Relaxed surfaces of MgNi4O8 (R-3m)

Miller indices refer to the conventional cell with roughly a = 5.7 Å, c = 14.8 Å. A slab's termination, or an adsorbate's site, needn't be the most stable one. Unless it was free, the lattice is the bulk crystal's, which may come from another functional.

A (0001) slab with CH3 added as an adsorbate (1 C, 3 H, 4 Mg, 16 Ni and 32 O atoms, net moment 1 μB), relaxed in r2SCAN+U with the first 17 atoms held:
56
Lattice="5.6498 0 0 0 9.7857 0 0 0 24.0851" pbc="T T F"
Mg 2.817 8.182 6.189
O 2.818 6.625 7.305
O 1.474 8.938 7.304
O 4.16 8.937 7.303
O 2.816 1.629 7.394
O 5.642 1.724 7.386
O 1.323 4.03 7.388
O 4.31 4.032 7.39
O 5.642 6.537 7.377
Ni 1.392 2.459 8.332
Ni 4.241 2.46 8.332
Ni 5.642 4.875 8.324
Ni 1.391 7.334 8.343
Ni 4.244 7.335 8.344
Ni 2.818 0.032 8.354
Ni 5.642 0.033 8.392
Ni 2.817 4.869 8.392
O 5.642 3.273 9.278
O 1.307 5.8 9.349
O 4.332 5.801 9.35
O 5.642 8.024 9.344
O 2.818 8.152 9.278
O 1.531 0.865 9.363
O 4.103 0.865 9.368
O 2.816 3.136 9.372
Mg 2.808 1.668 10.792
Mg 0.005 6.495 10.796
O 2.813 0.139 12.248
O 1.446 2.295 12.186
O 0.003 5.051 12.242
O 1.282 7.318 12.23
O 4.355 7.298 12.229
O 5.624 0.012 12.308
O 4.105 2.379 12.275
O 2.857 5.002 12.317
Ni 1.407 0.818 13.241
Ni 0.023 3.281 13.159
Ni 2.814 8.153 13.199
Ni 5.644 8.151 13.242
Ni 4.198 0.829 13.261
Ni 2.786 3.283 13.261
Ni 1.437 5.735 13.269
Ni 4.246 5.773 13.276
O 1.489 4.149 14.2
O 2.834 6.47 14.234
O 0.011 6.569 14.226
O 2.786 1.545 14.25
O 5.629 1.551 14.294
O 4.251 4.211 14.307
O 1.328 9.003 14.295
O 4.3 9.009 14.294
Mg 5.644 9.777 15.392
C 4.269 4.322 15.716
H 5.266 4.624 16.044
H 3.515 5.042 16.037
H 4.024 3.335 16.121

A (0001) slab with CH3 added as an adsorbate (1 C, 3 H, 4 Mg, 16 Ni and 32 O atoms, net moment 3 μB), relaxed in r2SCAN+U with the first 17 atoms held:
56
Lattice="5.6498 0 0 0 9.7857 0 0 0 24.0851" pbc="T T F"
Mg 2.817 8.182 6.189
O 2.818 6.625 7.305
O 1.474 8.938 7.304
O 4.16 8.937 7.303
O 2.816 1.629 7.394
O 5.642 1.724 7.386
O 1.323 4.03 7.388
O 4.31 4.032 7.39
O 5.642 6.537 7.377
Ni 1.392 2.459 8.332
Ni 4.241 2.46 8.332
Ni 5.642 4.875 8.324
Ni 1.391 7.334 8.343
Ni 4.244 7.335 8.344
Ni 2.818 0.032 8.354
Ni 5.642 0.033 8.392
Ni 2.817 4.869 8.392
O 5.642 3.274 9.278
O 1.306 5.799 9.348
O 4.329 5.799 9.347
O 5.641 8.023 9.345
O 2.818 8.152 9.278
O 1.534 0.867 9.366
O 4.102 0.865 9.367
O 2.816 3.138 9.373
Mg 2.824 1.679 10.797
Mg 5.64 6.488 10.784
O 2.82 0.134 12.229
O 1.389 2.275 12.191
O 4.24 2.331 12.247
O 5.597 5.009 12.221
O 1.26 7.287 12.222
O 4.327 7.276 12.218
O 2.8 5.023 12.291
O 5.633 9.759 12.297
Ni 0.003 3.247 13.145
Ni 1.408 0.787 13.236
Ni 4.217 0.797 13.246
Ni 1.375 5.711 13.249
Ni 2.795 8.126 13.196
Ni 5.624 8.124 13.234
Ni 2.77 3.26 13.27
Ni 4.202 5.75 13.256
O 2.807 1.481 14.248
O 1.263 4.122 14.166
O 2.783 6.418 14.227
O 5.615 6.548 14.216
O 5.642 1.53 14.288
O 4.262 4.166 14.271
O 1.316 8.971 14.285
O 4.289 8.981 14.285
Mg 5.634 9.751 15.382
C 4.333 4.245 15.683
H 5.339 4.531 15.988
H 3.597 4.971 16.03
H 4.079 3.256 16.076

A (0001) slab with CH3 added as an adsorbate (1 C, 3 H, 4 Mg, 16 Ni and 32 O atoms, net moment 1 μB), relaxed in r2SCAN+U with the first 17 atoms held:
56
Lattice="5.6498 0 0 0 9.7857 0 0 0 24.0851" pbc="T T F"
Mg 2.817 8.182 6.189
O 2.818 6.625 7.305
O 1.474 8.938 7.304
O 4.16 8.937 7.303
O 2.816 1.629 7.394
O 5.642 1.724 7.386
O 1.323 4.03 7.388
O 4.31 4.032 7.39
O 5.642 6.537 7.377
Ni 1.392 2.459 8.332
Ni 4.241 2.46 8.332
Ni 5.642 4.875 8.324
Ni 1.391 7.334 8.343
Ni 4.244 7.335 8.344
Ni 2.818 0.032 8.354
Ni 5.642 0.033 8.392
Ni 2.817 4.869 8.392
O 5.642 3.272 9.278
O 1.307 5.802 9.346
O 5.642 8.022 9.346
O 2.819 8.152 9.278
O 1.529 0.865 9.365
O 4.103 0.864 9.368
O 2.817 3.137 9.369
O 4.332 5.801 9.351
Mg 2.807 1.665 10.781
Mg 0.004 6.487 10.804
O 2.807 0.123 12.239
O 1.488 2.334 12.232
O 4.11 2.344 12.238
O 0.099 4.987 12.159
O 2.746 4.848 12.308
O 1.284 7.278 12.254
O 4.347 7.269 12.259
O 5.627 9.773 12.318
Ni 1.407 0.811 13.243
Ni 4.201 0.811 13.245
Ni 5.629 3.277 13.163
Ni 4.23 5.661 13.248
Ni 2.811 8.143 13.197
Ni 2.794 3.266 13.263
Ni 1.376 5.669 13.263
Ni 5.639 8.107 13.262
O 2.805 1.601 14.214
O 1.46 4.102 14.213
O 4.135 4.102 14.19
O 0.032 6.532 14.239
O 5.628 1.532 14.277
O 2.723 6.466 14.336
O 1.332 9.006 14.305
O 4.288 8.989 14.307
Mg 5.631 9.776 15.392
C 2.689 6.373 15.743
H 2.095 5.509 16.041
H 3.711 6.239 16.109
H 2.257 7.29 16.159

A (0001) slab with CH3 added as an adsorbate (1 C, 3 H, 4 Mg, 16 Ni and 32 O atoms, net moment 1 μB), relaxed in r2SCAN+U with the first 17 atoms held:
56
Lattice="5.6498 0 0 0 9.7857 0 0 0 24.0851" pbc="T T F"
Mg 2.817 8.182 6.189
O 2.818 6.625 7.305
O 1.474 8.938 7.304
O 4.16 8.937 7.303
O 2.816 1.629 7.394
O 5.642 1.724 7.386
O 1.323 4.03 7.388
O 4.31 4.032 7.39
O 5.642 6.537 7.377
Ni 1.392 2.459 8.332
Ni 4.241 2.46 8.332
Ni 5.642 4.875 8.324
Ni 1.391 7.334 8.343
Ni 4.244 7.335 8.344
Ni 2.818 0.032 8.354
Ni 5.642 0.033 8.392
Ni 2.817 4.869 8.392
O 5.642 3.272 9.279
O 1.304 5.8 9.349
O 4.329 5.799 9.348
O 5.644 8.022 9.341
O 2.817 8.152 9.278
O 1.531 0.868 9.369
O 4.105 0.865 9.368
O 2.817 3.138 9.369
Mg 2.822 1.677 10.781
Mg 5.632 6.48 10.804
O 2.802 0.15 12.234
O 1.496 2.383 12.239
O 1.279 7.266 12.211
O 4.377 7.384 12.153
O 5.625 0.032 12.288
O 4.09 2.378 12.273
O 2.72 4.8 12.323
O 5.599 5.016 12.261
Ni 1.402 0.819 13.239
Ni 4.198 0.82 13.248
Ni 5.626 3.272 13.189
Ni 4.188 5.738 13.247
Ni 2.817 8.121 13.161
Ni 5.648 8.137 13.203
Ni 2.743 3.241 13.299
Ni 1.386 5.696 13.274
O 2.792 1.59 14.239
O 1.434 4.114 14.247
O 2.798 6.441 14.197
O 0.033 6.615 14.225
O 5.627 1.52 14.296
O 4.101 4.018 14.321
O 1.349 9.01 14.259
O 4.292 9.003 14.261
Mg 5.647 9.715 15.373
C 4.017 4.071 15.731
H 3.221 4.754 16.028
H 3.82 3.071 16.127
H 4.986 4.428 16.091

A (0001) slab with CH3 added as an adsorbate (1 C, 3 H, 4 Mg, 16 Ni and 32 O atoms, net moment 1 μB), relaxed in r2SCAN+U with the first 17 atoms held:
56
Lattice="5.6498 0 0 0 9.7857 0 0 0 24.0851" pbc="T T F"
Mg 2.817 8.182 6.189
O 2.818 6.625 7.305
O 1.474 8.938 7.304
O 4.16 8.937 7.303
O 2.816 1.629 7.394
O 5.642 1.724 7.386
O 1.323 4.03 7.388
O 4.31 4.032 7.39
O 5.642 6.537 7.377
Ni 1.392 2.459 8.332
Ni 4.241 2.46 8.332
Ni 5.642 4.875 8.324
Ni 1.391 7.334 8.343
Ni 4.244 7.335 8.344
Ni 2.818 0.032 8.354
Ni 5.642 0.033 8.392
Ni 2.817 4.869 8.392
O 5.642 3.272 9.279
O 1.307 5.799 9.349
O 5.641 8.023 9.343
O 2.818 8.152 9.278
O 1.53 0.869 9.364
O 4.105 0.865 9.367
O 2.815 3.136 9.369
O 4.331 5.801 9.35
Mg 2.82 1.667 10.792
Mg 0.002 6.491 10.792
O 2.773 0.161 12.235
O 1.483 2.392 12.231
O 5.598 5.032 12.247
O 1.276 7.276 12.223
O 4.339 7.272 12.223
O 0.083 9.711 12.239
O 4.044 2.434 12.264
O 2.777 4.919 12.322
Ni 1.382 0.832 13.233
Ni 4.175 0.837 13.231
Ni 5.611 3.275 13.17
Ni 5.644 8.144 13.223
Ni 2.801 8.161 13.172
Ni 2.718 3.275 13.282
Ni 1.378 5.715 13.272
Ni 4.189 5.753 13.26
O 1.407 4.146 14.23
O 2.785 6.464 14.212
O 5.604 6.535 14.219
O 5.598 1.553 14.261
O 2.637 1.725 14.292
O 4.103 4.136 14.273
O 1.318 9.024 14.267
O 4.301 8.985 14.266
Mg 5.613 0.009 15.358
C 4.033 4.205 15.69
H 5.019 4.51 16.047
H 3.262 4.915 15.982
H 3.779 3.208 16.053

A (0001) slab with CH3 added as an adsorbate (1 C, 3 H, 4 Mg, 16 Ni and 32 O atoms, net moment 1 μB), relaxed in r2SCAN+U with the first 17 atoms held:
56
Lattice="5.6498 0 0 0 9.7857 0 0 0 24.0851" pbc="T T F"
Mg 2.817 8.182 6.189
O 2.818 6.625 7.305
O 1.474 8.938 7.304
O 4.16 8.937 7.303
O 2.816 1.629 7.394
O 5.642 1.724 7.386
O 1.323 4.03 7.388
O 4.31 4.032 7.39
O 5.642 6.537 7.377
Ni 1.392 2.459 8.332
Ni 4.241 2.46 8.332
Ni 5.642 4.875 8.324
Ni 1.391 7.334 8.343
Ni 4.244 7.335 8.344
Ni 2.818 0.032 8.354
Ni 5.642 0.033 8.392
Ni 2.817 4.869 8.392
O 5.642 3.273 9.279
O 4.332 5.799 9.35
O 5.642 8.025 9.345
O 2.818 8.151 9.278
O 1.532 0.867 9.364
O 4.105 0.864 9.364
O 2.816 3.137 9.369
O 1.304 5.8 9.352
Mg 2.822 1.666 10.783
Mg 5.638 6.509 10.801
O 2.837 0.132 12.213
O 1.527 2.36 12.235
O 4.134 2.36 12.236
O 0.006 4.985 12.243
O 4.331 7.187 12.24
O 0.021 0.111 12.253
O 2.827 4.85 12.318
O 1.3 7.207 12.255
Ni 2.83 8.14 13.138
Ni 1.437 0.817 13.229
Ni 4.241 0.815 13.222
Ni 0.007 3.235 13.212
Ni 0.006 8.093 13.229
Ni 2.834 3.242 13.276
Ni 1.392 5.626 13.277
Ni 4.263 5.626 13.273
O 2.841 1.593 14.221
O 1.501 4.07 14.233
O 4.167 4.068 14.235
O 0.01 1.517 14.274
O 5.648 6.323 14.28
O 2.832 6.398 14.275
O 1.388 9.013 14.279
O 4.316 8.99 14.253
Mg 0.016 9.744 15.352
C 2.845 6.281 15.695
H 2.27 5.404 15.989
H 3.883 6.169 16.013
H 2.411 7.197 16.103

A (0001) slab with CH3 added as an adsorbate (1 C, 3 H, 4 Mg, 16 Ni and 32 O atoms, net moment 1 μB), relaxed in r2SCAN+U with the first 17 atoms held:
56
Lattice="5.6498 0 0 0 9.7857 0 0 0 24.0851" pbc="T T F"
Mg 2.817 8.182 6.189
O 2.818 6.625 7.305
O 1.474 8.938 7.304
O 4.16 8.937 7.303
O 2.816 1.629 7.394
O 5.642 1.724 7.386
O 1.323 4.03 7.388
O 4.31 4.032 7.39
O 5.642 6.537 7.377
Ni 1.392 2.459 8.332
Ni 4.241 2.46 8.332
Ni 5.642 4.875 8.324
Ni 1.391 7.334 8.343
Ni 4.244 7.335 8.344
Ni 2.818 0.032 8.354
Ni 5.642 0.033 8.392
Ni 2.817 4.869 8.392
O 5.642 3.273 9.279
O 1.304 5.801 9.35
O 4.332 5.801 9.349
O 5.642 8.028 9.34
O 2.818 8.151 9.278
O 1.532 0.866 9.366
O 4.103 0.864 9.367
O 2.816 3.134 9.374
Mg 2.815 1.654 10.803
Mg 5.639 6.527 10.782
O 2.814 0.097 12.245
O 2.819 5.007 12.228
O 5.641 5.01 12.197
O 1.279 7.275 12.228
O 4.346 7.272 12.222
O 1.497 2.284 12.266
O 4.127 2.288 12.273
O 5.64 9.747 12.322
Ni 5.64 3.231 13.2
Ni 1.393 5.662 13.222
Ni 4.238 5.662 13.224
Ni 2.816 8.136 13.157
Ni 1.422 0.763 13.269
Ni 4.205 0.761 13.272
Ni 2.816 3.235 13.27
Ni 5.64 8.088 13.251
O 1.469 4.125 14.179
O 4.169 4.129 14.185
O 5.641 6.458 14.205
O 2.812 1.431 14.293
O 5.638 1.491 14.308
O 2.819 6.408 14.251
O 1.334 8.929 14.316
O 4.305 8.923 14.312
Mg 5.642 9.73 15.398
C 2.84 6.247 15.666
H 2.259 5.367 15.933
H 3.876 6.113 15.978
H 2.417 7.154 16.105

A (0001) slab with CH3 added as an adsorbate (1 C, 3 H, 4 Mg, 16 Ni and 32 O atoms, net moment 1 μB), relaxed in r2SCAN+U with the first 17 atoms held:
56
Lattice="5.6498 0 0 0 9.7857 0 0 0 24.0851" pbc="T T F"
Mg 2.817 8.182 6.189
O 2.818 6.625 7.305
O 1.474 8.938 7.304
O 4.16 8.937 7.303
O 2.816 1.629 7.394
O 5.642 1.724 7.386
O 1.323 4.03 7.388
O 4.31 4.032 7.39
O 5.642 6.537 7.377
Ni 1.392 2.459 8.332
Ni 4.241 2.46 8.332
Ni 5.642 4.875 8.324
Ni 1.391 7.334 8.343
Ni 4.244 7.335 8.344
Ni 2.818 0.032 8.354
Ni 5.642 0.033 8.392
Ni 2.817 4.869 8.392
O 5.642 3.272 9.278
O 1.307 5.802 9.346
O 5.642 8.023 9.346
O 2.818 8.152 9.279
O 1.53 0.865 9.365
O 4.104 0.864 9.367
O 2.817 3.137 9.37
O 4.332 5.801 9.351
Mg 2.809 1.664 10.779
Mg 0.003 6.489 10.804
O 2.81 0.123 12.236
O 1.49 2.334 12.228
O 4.11 2.343 12.232
O 0.093 4.993 12.164
O 2.739 4.845 12.3
O 1.287 7.277 12.253
O 4.352 7.271 12.261
O 5.631 9.774 12.314
Ni 1.411 0.811 13.239
Ni 4.205 0.811 13.241
Ni 5.629 3.276 13.158
Ni 4.236 5.659 13.246
Ni 2.816 8.144 13.197
Ni 2.793 3.264 13.258
Ni 1.378 5.67 13.262
Ni 5.644 8.109 13.262
O 2.808 1.6 14.212
O 1.462 4.102 14.209
O 4.136 4.097 14.187
O 0.039 6.543 14.246
O 5.631 1.535 14.27
O 2.736 6.46 14.329
O 1.338 9.009 14.303
O 4.294 8.994 14.306
Mg 5.638 9.781 15.389
C 2.694 6.355 15.733
H 2.256 5.397 16.013
H 3.718 6.407 16.113
H 2.095 7.174 16.146

A (0001) slab with CH3 added as an adsorbate (1 C, 3 H, 4 Mg, 16 Ni and 32 O atoms, net moment 1 μB), relaxed in r2SCAN+U with the first 17 atoms held:
56
Lattice="5.6498 0 0 0 9.7857 0 0 0 24.0851" pbc="T T F"
Mg 2.817 8.182 6.189
O 2.818 6.625 7.305
O 1.474 8.938 7.304
O 4.16 8.937 7.303
O 2.816 1.629 7.394
O 5.642 1.724 7.386
O 1.323 4.03 7.388
O 4.31 4.032 7.39
O 5.642 6.537 7.377
Ni 1.392 2.459 8.332
Ni 4.241 2.46 8.332
Ni 5.642 4.875 8.324
Ni 1.391 7.334 8.343
Ni 4.244 7.335 8.344
Ni 2.818 0.032 8.354
Ni 5.642 0.033 8.392
Ni 2.817 4.869 8.392
O 5.642 3.273 9.278
O 1.306 5.8 9.349
O 4.332 5.801 9.349
O 5.642 8.024 9.344
O 2.818 8.152 9.278
O 1.531 0.865 9.363
O 4.103 0.865 9.368
O 2.816 3.137 9.371
Mg 2.805 1.668 10.79
Mg 0.001 6.497 10.794
O 2.805 0.142 12.245
O 1.445 2.303 12.187
O 5.642 5.055 12.242
O 1.271 7.323 12.226
O 4.346 7.302 12.224
O 5.617 0.018 12.304
O 4.099 2.381 12.269
O 2.845 5.018 12.302
Ni 1.401 0.822 13.239
Ni 0.013 3.286 13.157
Ni 2.778 3.288 13.249
Ni 2.805 8.157 13.195
Ni 5.635 8.155 13.238
Ni 4.19 0.832 13.257
Ni 1.426 5.741 13.263
Ni 4.234 5.779 13.27
O 1.482 4.155 14.194
O 2.822 6.477 14.226
O 0 6.571 14.223
O 2.781 1.544 14.251
O 5.62 1.555 14.29
O 4.232 4.211 14.297
O 1.318 9.009 14.29
O 4.293 9.013 14.289
Mg 5.635 9.783 15.388
C 4.208 4.294 15.708
H 3.445 5.007 16.02
H 3.946 3.3 16.085
H 5.195 4.587 16.071

A (0001) slab with CH3 added as an adsorbate (1 C, 3 H, 4 Mg, 16 Ni and 32 O atoms, net moment 1 μB), relaxed in r2SCAN+U with the first 17 atoms held:
56
Lattice="5.6498 0 0 0 9.7857 0 0 0 24.0851" pbc="T T F"
Mg 2.817 8.182 6.189
O 2.818 6.625 7.305
O 1.474 8.938 7.304
O 4.16 8.937 7.303
O 2.816 1.629 7.394
O 5.642 1.724 7.386
O 1.323 4.03 7.388
O 4.31 4.032 7.39
O 5.642 6.537 7.377
Ni 1.392 2.459 8.332
Ni 4.241 2.46 8.332
Ni 5.642 4.875 8.324
Ni 1.391 7.334 8.343
Ni 4.244 7.335 8.344
Ni 2.818 0.032 8.354
Ni 5.642 0.033 8.392
Ni 2.817 4.869 8.392
O 5.642 3.272 9.279
O 4.329 5.8 9.349
O 5.642 8.023 9.344
O 2.818 8.152 9.278
O 1.531 0.868 9.367
O 4.106 0.865 9.364
O 2.819 3.137 9.366
O 1.305 5.801 9.352
Mg 2.828 1.667 10.787
Mg 5.635 6.495 10.798
O 2.795 0.145 12.245
O 4.125 2.378 12.247
O 1.564 2.458 12.199
O 5.612 5.028 12.245
O 1.239 7.284 12.241
O 4.303 7.262 12.232
O 2.795 4.908 12.321
O 5.516 9.701 12.273
Ni 1.397 0.823 13.221
Ni 4.19 0.824 13.244
Ni 0.026 3.264 13.15
Ni 2.767 8.147 13.203
Ni 2.798 3.267 13.265
Ni 1.392 5.703 13.273
Ni 4.201 5.739 13.264
Ni 5.59 8.126 13.251
O 1.475 4.12 14.221
O 2.797 6.441 14.221
O 5.613 6.52 14.227
O 5.633 1.539 14.254
O 2.883 1.702 14.261
O 4.176 4.125 14.272
O 1.268 8.932 14.307
O 4.25 9.017 14.294
Mg 5.621 9.782 15.369
C 4.098 4.205 15.688
H 5.042 4.618 16.045
H 3.26 4.839 15.971
H 3.952 3.192 16.066

A (0001) slab (4 Mg, 16 Ni and 32 O atoms), relaxed in r2SCAN+U with the first 17 atoms held:
52
Lattice="5.6498 0 0 0 9.7857 0 0 0 24.0851" pbc="T T F"
Mg 2.817 8.182 6.189
O 2.818 6.625 7.305
O 1.474 8.938 7.304
O 4.16 8.937 7.303
O 2.816 1.629 7.394
O 5.642 1.724 7.386
O 1.323 4.03 7.388
O 4.31 4.032 7.39
O 5.642 6.537 7.377
Ni 1.392 2.459 8.332
Ni 4.241 2.46 8.332
Ni 5.642 4.875 8.324
Ni 1.391 7.334 8.343
Ni 4.244 7.335 8.344
Ni 2.818 0.032 8.354
Ni 5.642 0.033 8.392
Ni 2.817 4.869 8.392
O 5.642 3.272 9.277
O 5.642 8.024 9.344
O 2.818 8.152 9.278
O 1.531 0.866 9.367
O 4.104 0.864 9.367
O 2.816 3.137 9.371
O 1.306 5.801 9.35
O 4.33 5.801 9.35
Mg 2.817 1.665 10.788
Mg 5.643 6.494 10.799
O 2.82 0.136 12.245
O 1.508 2.359 12.239
O 4.132 2.359 12.238
O 5.646 5.025 12.219
O 1.281 7.294 12.223
O 4.359 7.296 12.224
O 5.644 0.007 12.31
O 2.821 4.889 12.31
Ni 1.421 0.825 13.244
Ni 4.217 0.825 13.244
Ni 5.645 3.291 13.195
Ni 2.82 8.127 13.199
Ni 5.645 8.129 13.236
Ni 2.821 3.286 13.263
Ni 1.419 5.701 13.255
Ni 4.221 5.7 13.257
O 2.819 1.623 14.209
O 1.49 4.129 14.199
O 4.153 4.126 14.198
O 2.819 6.434 14.202
O 5.646 6.533 14.194
O 5.644 1.537 14.282
O 1.338 9.01 14.287
O 4.303 9.011 14.287
Mg 5.646 9.768 15.399
